Relaxed structures from a DFT study of interstitial Fe at the 90° Shockley partial in Si (Fd-3m)

They can include metastable forms and reference structures, such as a clean host or a free molecule. Learned potentials proposed many of the starting structures, and made any amorphous part.

The defect in the dipole's cell (FeSi576, net moment 2 μB), relaxed in r2SCAN:
577
Lattice="18.8602 -18.9094 0.0129 21.0645 18.9094 -0.0214 0 0 15.3992" pbc="T T T"
Si 19.641 -16.149 0.018
Si 21.829 -15.347 0.019
Si 15.072 -12.995 0.015
Si 21.739 -12.99 0.014
Si 17.293 -12.201 0.017
Si 23.923 -12.16 0.012
Si 10.549 -9.865 0.017
Si 17.262 -9.836 0.013
Si 23.9 -9.819 0.009
Si 19.488 -9.051 0.012
Si 19.519 -6.691 0.012
Si 26.13 -6.697 0.004
Si 8.259 -5.883 0.01
Si 15.071 -5.896 0.005
Si 21.746 -5.901 0.01
Si 28.34 -5.923 0.023
Si 28.383 -3.582 0.033
Si 15.169 -3.529 0.004
Si 21.856 -3.542 0.008
Si 3.68 -2.757 0.02
Si 17.443 -2.755 0.005
Si 24.092 -2.753 -0.001
Si 17.739 -0.406 0.013
Si 1.082 0.397 0.03
Si 19.978 0.399 -0.005
Si 20.26 2.748 0.006
Si 34.016 2.706 0.013
Si 7.34 2.791 0.001
Si 13.744 2.895 0.017
Si 29.332 3.431 0.046
Si 22.51 3.544 0.006
Si 36.225 3.549 0.004
Si 15.954 3.605 0.007
Si 29.362 5.828 0.021
Si 16.015 5.941 0.009
Si 22.617 5.903 0.004
Si 31.609 6.643 -0.001
Si 18.226 6.711 0.003
Si 24.862 6.678 0.007
Si 24.893 9.045 0.003
Si 18.247 9.058 0.004
Si 13.849 9.817 0.024
Si 20.455 9.85 -0.002
Si 27.128 9.828 0.014
Si 20.422 12.205 -0.004
Si 27.103 12.204 0.001
Si 16.028 12.944 -0.013
Si 22.631 12.995 -0.005
Si 22.537 15.354 -0.007
Si 18.104 16.135 -0.011
Si 30.594 -2.858 0.149
Si 3.348 -0.398 0.081
Si 7.63 0.428 0.071
Si 13.84 12.148 0.077
Si 13.349 0.613 0.263
Si 31.135 -0.613 0.662
Si 11.135 0.616 1.255
Si 33.339 -0.605 1.661
Si 11.72 -3.424 1.806
Si 10.578 2.868 1.76
Si 16.324 -16.145 1.942
Si 18.525 -15.344 1.944
Si 18.424 -12.987 1.939
Si 25.024 -12.959 1.923
Si 13.897 -12.254 1.938
Si 20.631 -12.197 1.937
Si 13.893 -9.862 1.93
Si 20.599 -9.841 1.933
Si 27.187 -9.819 1.908
Si 16.133 -9.062 1.94
Si 29.404 -9.093 1.925
Si 9.431 -9.041 1.943
Si 22.807 -9.041 1.934
Si 29.397 -6.773 1.932
Si 16.167 -6.685 1.941
Si 22.834 -6.691 1.933
Si 9.435 -6.637 1.93
Si 18.414 -5.906 1.938
Si 25.05 -5.909 1.927
Si 11.687 -5.823 1.869
Si 25.141 -3.557 1.928
Si 4.834 -3.535 1.949
Si 18.52 -3.543 1.94
Si 33.748 -2.896 1.927
Si 20.771 -2.751 1.93
Si 14.058 -2.7 1.908
Si 21.045 -0.399 1.914
Si 27.61 -0.426 1.886
Si 23.316 0.391 1.865
Si 37.708 0.403 1.914
Si 23.62 2.74 1.919
Si 4.076 2.761 1.934
Si 16.967 2.756 1.937
Si 32.733 3.386 1.93
Si 19.193 3.547 1.933
Si 25.914 3.492 1.916
Si 6.227 3.608 1.905
Si 12.712 3.731 1.921
Si 32.721 5.801 1.921
Si 19.297 5.902 1.929
Si 25.988 5.868 1.921
Si 12.734 6.039 1.931
Si 14.95 6.737 1.935
Si 21.521 6.698 1.928
Si 8.342 6.768 1.862
Si 28.267 9.028 1.938
Si 14.955 9.064 1.947
Si 21.555 9.058 1.926
Si 17.153 9.848 1.929
Si 23.78 9.846 1.926
Si 17.119 12.191 1.928
Si 23.756 12.211 1.923
Si 19.311 12.99 1.922
Si 25.979 13.008 1.926
Si 19.211 15.34 1.914
Si 21.396 16.144 1.916
Si 21.08 18.502 1.926
Si 31.589 -6.008 2.024
Si 27.356 -2.783 1.958
Si 7.057 -2.706 1.956
Si 14.53 -0.372 2.01
Si 4.479 0.414 2.001
Si 16.748 0.402 1.961
Si 30.384 2.645 2.03
Si 28.251 6.628 1.96
Si 31.573 -3.684 2.085
Si 6.792 -0.339 2.107
Si 29.809 0.338 2.323
Si 11.234 -0.341 3.462
Si 34.251 0.336 3.678
Si 9.468 3.684 3.695
Si 26.09 -9.069 3.84
Si 12.776 -9.031 3.847
Si 12.792 -6.631 3.825
Si 24.075 -2.758 3.848
Si 10.659 -2.648 3.754
Si 24.294 -0.404 3.825
Si 36.564 -0.416 3.784
Si 1.103 0.405 3.846
Si 26.511 0.372 3.777
Si 33.986 2.703 3.828
Si 13.685 2.784 3.828
Si 22.524 3.541 3.845
Si 36.21 3.532 3.836
Si 22.628 5.905 3.848
Si 9.45 6.008 3.764
Si 24.875 6.684 3.844
Si 24.91 9.06 3.846
Si 20.415 12.195 3.847
Si 27.146 12.252 3.847
Si 22.621 12.986 3.846
Si 22.519 15.342 3.841
Si 18.107 16.146 3.838
Si 19.647 -16.145 3.869
Si 21.833 -15.342 3.87
Si 15.064 -13.011 3.858
Si 21.735 -12.991 3.862
Si 17.288 -12.213 3.861
Si 23.927 -12.193 3.858
Si 10.548 -9.871 3.863
Si 23.891 -9.85 3.856
Si 17.263 -9.848 3.859
Si 19.488 -9.06 3.858
Si 19.521 -6.7 3.857
Si 26.092 -6.741 3.851
Si 28.307 -6.039 3.856
Si 15.054 -5.869 3.864
Si 21.745 -5.904 3.856
Si 8.322 -5.804 3.864
Si 28.331 -3.732 3.862
Si 34.816 -3.609 3.879
Si 15.129 -3.492 3.87
Si 21.849 -3.549 3.852
Si 8.311 -3.388 3.854
Si 3.655 -2.766 3.864
Si 17.423 -2.742 3.866
Si 3.335 -0.406 3.87
Si 17.723 -0.393 3.922
Si 13.431 0.426 3.901
Si 19.995 0.397 3.873
Si 20.272 2.749 3.855
Si 26.985 2.7 3.877
Si 7.295 2.893 3.857
Si 15.902 3.554 3.858
Si 29.356 5.82 3.915
Si 15.993 5.906 3.86
Si 31.608 6.634 3.854
Si 18.208 6.689 3.853
Si 11.642 6.775 3.852
Si 18.237 9.039 3.85
Si 11.636 9.095 3.859
Si 13.855 9.816 3.877
Si 20.445 9.839 3.852
Si 27.15 9.859 3.855
Si 13.843 12.138 3.907
Si 16.02 12.958 3.861
Si 30.464 -2.869 4.023
Si 29.323 3.42 3.979
Si 7.704 0.603 4.123
Si 29.907 -0.618 4.531
Si 9.907 0.608 5.124
Si 27.693 -0.612 5.523
Si 10.445 2.852 5.628
Si 11.71 -3.434 5.739
Si 33.413 -0.431 5.713
Si 37.696 0.396 5.704
Si 8.357 6.749 5.715
Si 21.102 18.51 5.742
Si 16.3 -16.155 5.786
Si 18.508 -15.356 5.792
Si 18.413 -12.997 5.79
Si 25.023 -12.944 5.796
Si 13.94 -12.207 5.783
Si 20.622 -12.207 5.789
Si 20.588 -9.852 5.786
Si 13.915 -9.831 5.77
Si 27.194 -9.828 5.76
Si 22.796 -9.059 5.78
Si 29.399 -9.062 5.796
Si 9.429 -9.048 5.789
Si 16.151 -9.048 5.781
Si 16.181 -6.68 5.778
Si 22.817 -6.713 5.782
Si 29.393 -6.74 5.806
Si 9.434 -6.646 5.786
Si 31.597 -5.997 5.833
Si 18.425 -5.905 5.781
Si 25.028 -5.943 5.777
Si 11.681 -5.832 5.763
Si 4.818 -3.552 5.78
Si 25.089 -3.608 5.778
Si 18.533 -3.546 5.78
Si 27.297 -2.894 5.763
Si 20.784 -2.751 5.78
Si 33.703 -2.793 5.784
Si 7.027 -2.709 5.771
Si 14.018 -2.695 5.818
Si 21.064 -0.401 5.791
Si 4.318 0.408 5.822
Si 16.589 0.407 5.846
Si 23.303 0.404 5.773
Si 16.955 2.75 5.785
Si 4.079 2.773 5.783
Si 23.6 2.753 5.78
Si 19.19 3.54 5.777
Si 25.874 3.528 5.781
Si 32.858 3.506 5.786
Si 6.236 3.631 5.8
Si 12.658 3.586 5.755
Si 12.702 5.931 5.763
Si 19.295 5.899 5.777
Si 25.972 5.894 5.779
Si 32.784 5.88 5.775
Si 14.915 6.696 5.785
Si 21.523 6.689 5.774
Si 28.229 6.664 5.81
Si 14.936 9.036 5.799
Si 21.555 9.049 5.774
Si 28.258 9.049 5.787
Si 17.144 9.816 5.776
Si 23.78 9.834 5.772
Si 17.124 12.158 5.769
Si 23.751 12.199 5.768
Si 19.308 12.989 5.77
Si 25.972 12.993 5.77
Si 19.215 15.346 5.765
Si 21.403 16.147 5.766
Si 31.578 -3.676 5.896
Si 6.527 -0.374 5.883
Si 14.266 -0.333 5.947
Si 30.635 2.676 5.889
Si 31.229 0.368 6.179
Si 9.814 -0.373 7.309
Si 26.775 0.333 7.539
Si 10.408 -2.681 7.596
Si 24.453 -0.409 7.64
Si 34.517 0.371 7.602
Si 9.465 3.676 7.587
Si 9.442 5.999 7.641
Si 19.641 -16.149 7.718
Si 21.829 -15.347 7.719
Si 15.072 -12.996 7.714
Si 21.739 -12.99 7.713
Si 17.293 -12.201 7.716
Si 23.923 -12.16 7.712
Si 10.549 -9.865 7.716
Si 17.263 -9.836 7.712
Si 23.9 -9.819 7.708
Si 12.785 -9.052 7.697
Si 19.488 -9.051 7.711
Si 26.108 -9.037 7.686
Si 12.815 -6.667 7.675
Si 19.519 -6.691 7.711
Si 26.131 -6.698 7.7
Si 8.259 -5.883 7.71
Si 15.07 -5.896 7.705
Si 21.747 -5.901 7.707
Si 28.341 -5.922 7.727
Si 28.383 -3.582 7.721
Si 34.808 -3.631 7.686
Si 8.185 -3.51 7.698
Si 15.169 -3.529 7.704
Si 21.855 -3.542 7.709
Si 3.68 -2.757 7.719
Si 17.443 -2.756 7.705
Si 24.091 -2.752 7.702
Si 17.739 -0.406 7.713
Si 36.726 -0.409 7.662
Si 1.082 0.397 7.729
Si 19.978 0.399 7.695
Si 20.26 2.748 7.706
Si 27.024 2.694 7.667
Si 34.016 2.706 7.713
Si 7.34 2.791 7.701
Si 13.744 2.895 7.716
Si 29.333 3.431 7.746
Si 22.51 3.544 7.706
Si 36.225 3.549 7.704
Si 15.954 3.606 7.707
Si 29.362 5.828 7.721
Si 16.015 5.941 7.71
Si 22.617 5.903 7.704
Si 31.609 6.643 7.699
Si 11.645 6.743 7.684
Si 18.226 6.712 7.703
Si 24.862 6.678 7.707
Si 24.893 9.045 7.703
Si 11.639 9.067 7.695
Si 18.247 9.058 7.706
Si 13.847 9.821 7.727
Si 20.455 9.85 7.699
Si 27.128 9.828 7.714
Si 13.842 12.155 7.73
Si 20.421 12.206 7.696
Si 27.103 12.204 7.701
Si 16.032 12.945 7.688
Si 22.63 12.995 7.695
Si 22.537 15.354 7.692
Si 18.105 16.136 7.689
Si 3.348 -0.398 7.78
Si 7.63 0.428 7.771
Si 30.595 -2.863 7.86
Si 13.349 0.613 7.962
Si 31.137 -0.62 8.363
Si 11.135 0.617 8.954
Si 33.342 -0.612 9.36
Si 11.72 -3.424 9.505
Si 10.578 2.868 9.46
Si 16.325 -16.145 9.641
Si 18.525 -15.344 9.644
Si 18.424 -12.987 9.638
Si 25.025 -12.959 9.623
Si 13.897 -12.254 9.638
Si 20.631 -12.197 9.637
Si 13.894 -9.862 9.63
Si 20.598 -9.841 9.633
Si 27.189 -9.819 9.607
Si 16.133 -9.062 9.639
Si 29.406 -9.09 9.635
Si 9.431 -9.041 9.643
Si 22.807 -9.041 9.634
Si 29.397 -6.771 9.633
Si 16.167 -6.685 9.641
Si 22.834 -6.691 9.631
Si 9.435 -6.636 9.63
Si 18.414 -5.906 9.637
Si 25.049 -5.906 9.621
Si 11.687 -5.823 9.569
Si 25.149 -3.554 9.629
Si 4.834 -3.535 9.648
Si 18.52 -3.542 9.64
Si 33.752 -2.901 9.634
Si 20.772 -2.751 9.63
Si 27.367 -2.784 9.649
Si 14.058 -2.7 9.608
Si 21.046 -0.399 9.613
Si 27.614 -0.427 9.583
Si 23.318 0.391 9.563
Si 37.71 0.404 9.614
Si 23.621 2.74 9.618
Si 4.075 2.761 9.633
Si 16.967 2.756 9.636
Si 32.734 3.386 9.63
Si 19.193 3.547 9.633
Si 25.915 3.49 9.615
Si 6.227 3.608 9.605
Si 12.712 3.73 9.621
Si 32.721 5.801 9.62
Si 19.297 5.902 9.629
Si 25.988 5.867 9.621
Si 12.735 6.037 9.63
Si 14.95 6.74 9.635
Si 21.521 6.698 9.628
Si 8.343 6.768 9.562
Si 28.267 9.028 9.638
Si 14.953 9.068 9.649
Si 21.555 9.058 9.626
Si 17.151 9.85 9.63
Si 23.78 9.846 9.625
Si 17.116 12.193 9.632
Si 23.755 12.211 9.623
Si 19.309 12.989 9.623
Si 25.979 13.008 9.626
Si 19.213 15.34 9.613
Si 21.398 16.143 9.615
Si 21.081 18.502 9.625
Si 31.615 -6.034 9.688
Si 7.057 -2.706 9.656
Si 14.53 -0.372 9.709
Si 4.479 0.414 9.7
Si 16.748 0.402 9.661
Si 30.386 2.644 9.73
Si 28.251 6.628 9.66
Si 31.573 -3.673 9.802
Si 6.792 -0.339 9.806
Si 29.811 0.336 10.023
Si 11.234 -0.341 11.162
Si 34.251 0.335 11.376
Si 9.468 3.683 11.395
Si 26.087 -9.082 11.54
Si 12.776 -9.031 11.546
Si 12.793 -6.631 11.524
Si 24.08 -2.758 11.548
Si 10.659 -2.648 11.453
Si 24.294 -0.404 11.523
Si 36.566 -0.415 11.483
Si 1.102 0.404 11.546
Si 26.512 0.37 11.474
Si 33.986 2.702 11.527
Si 13.685 2.783 11.527
Si 22.524 3.541 11.544
Si 36.21 3.532 11.535
Si 22.629 5.904 11.547
Si 9.449 6.008 11.464
Si 24.876 6.683 11.543
Si 24.91 9.06 11.545
Si 20.414 12.195 11.548
Si 27.146 12.252 11.546
Si 22.621 12.985 11.546
Si 22.519 15.342 11.54
Si 18.114 16.149 11.537
Si 19.647 -16.146 11.569
Si 21.832 -15.343 11.57
Si 15.065 -13.011 11.558
Si 21.733 -12.993 11.562
Si 17.288 -12.213 11.561
Si 23.925 -12.197 11.557
Si 10.548 -9.871 11.563
Si 23.886 -9.855 11.556
Si 17.263 -9.848 11.559
Si 19.488 -9.06 11.558
Si 26.065 -6.756 11.553
Si 19.522 -6.7 11.557
Si 28.266 -6.051 11.556
Si 15.055 -5.869 11.564
Si 21.746 -5.904 11.556
Si 8.322 -5.804 11.564
Fe 30.499 -5.239 11.617
Si 28.323 -3.737 11.551
Si 34.825 -3.607 11.58
Si 15.128 -3.492 11.569
Si 21.852 -3.549 11.551
Si 8.31 -3.388 11.554
Si 3.655 -2.766 11.564
Si 17.422 -2.742 11.566
Si 3.335 -0.406 11.57
Si 17.724 -0.392 11.621
Si 13.431 0.426 11.601
Si 19.996 0.397 11.572
Si 20.272 2.749 11.554
Si 26.985 2.697 11.576
Si 7.294 2.893 11.556
Si 15.902 3.554 11.557
Si 29.356 5.819 11.615
Si 15.993 5.906 11.558
Si 31.608 6.634 11.554
Si 18.208 6.689 11.552
Si 11.642 6.77 11.552
Si 18.237 9.039 11.55
Si 11.638 9.088 11.558
Si 13.849 9.817 11.578
Si 20.445 9.839 11.551
Si 27.15 9.859 11.554
Si 13.844 12.137 11.611
Si 16.016 12.965 11.563
Si 30.479 -2.833 11.713
Si 29.323 3.419 11.677
Si 7.703 0.603 11.823
Si 29.886 -0.599 12.247
Si 9.907 0.607 12.823
Si 27.682 -0.61 13.23
Si 10.445 2.851 13.328
Si 11.71 -3.434 13.439
Si 33.415 -0.433 13.411
Si 37.696 0.396 13.404
Si 8.357 6.749 13.415
Si 21.102 18.51 13.442
Si 16.3 -16.154 13.486
Si 18.508 -15.356 13.492
Si 18.413 -12.997 13.49
Si 25.023 -12.944 13.496
Si 13.941 -12.206 13.483
Si 20.622 -12.207 13.488
Si 20.587 -9.852 13.486
Si 13.915 -9.83 13.47
Si 27.198 -9.828 13.461
Si 22.795 -9.059 13.48
Si 29.403 -9.061 13.486
Si 9.429 -9.047 13.489
Si 16.151 -9.047 13.481
Si 16.181 -6.68 13.478
Si 22.815 -6.713 13.483
Si 29.391 -6.742 13.51
Si 9.434 -6.646 13.485
Si 18.426 -5.905 13.481
Si 25.025 -5.94 13.483
Si 11.681 -5.831 13.463
Si 4.818 -3.552 13.48
Si 25.099 -3.605 13.475
Si 18.534 -3.546 13.479
Si 27.313 -2.9 13.465
Si 20.784 -2.75 13.478
Si 33.708 -2.794 13.477
Si 7.027 -2.709 13.47
Si 14.018 -2.695 13.518
Si 21.065 -0.401 13.49
Si 4.318 0.408 13.521
Si 16.589 0.408 13.545
Si 23.303 0.404 13.471
Si 4.079 2.772 13.482
Si 16.955 2.75 13.484
Si 23.6 2.753 13.48
Si 19.189 3.54 13.476
Si 25.874 3.527 13.48
Si 32.859 3.508 13.485
Si 6.236 3.63 13.5
Si 12.658 3.584 13.454
Si 12.703 5.929 13.463
Si 19.295 5.899 13.476
Si 25.973 5.893 13.479
Si 32.784 5.881 13.474
Si 14.916 6.695 13.484
Si 21.523 6.689 13.473
Si 28.229 6.663 13.509
Si 14.936 9.035 13.495
Si 21.555 9.049 13.473
Si 28.258 9.049 13.486
Si 17.143 9.817 13.475
Si 23.781 9.834 13.472
Si 17.12 12.159 13.469
Si 23.751 12.199 13.468
Si 19.305 12.988 13.47
Si 25.972 12.993 13.47
Si 19.216 15.345 13.466
Si 21.404 16.147 13.467
Si 31.618 -6.014 13.574
Si 31.587 -3.679 13.592
Si 6.526 -0.374 13.583
Si 14.266 -0.333 13.646
Si 30.636 2.679 13.587
Si 31.232 0.371 13.88
Si 9.814 -0.373 15.009
Si 26.768 0.334 15.244
Si 10.408 -2.681 15.296
Si 24.449 -0.409 15.342
Si 34.516 0.371 15.299
Si 9.464 3.675 15.287
Si 9.442 5.998 15.341
Si 12.785 -9.052 15.397
Si 26.108 -9.037 15.385
Si 12.815 -6.666 15.374
Si 34.807 -3.631 15.381
Si 8.185 -3.51 15.398
Si 36.725 -0.41 15.362
Si 27.023 2.694 15.367
Si 11.645 6.742 15.382
Si 11.64 9.064 15.387
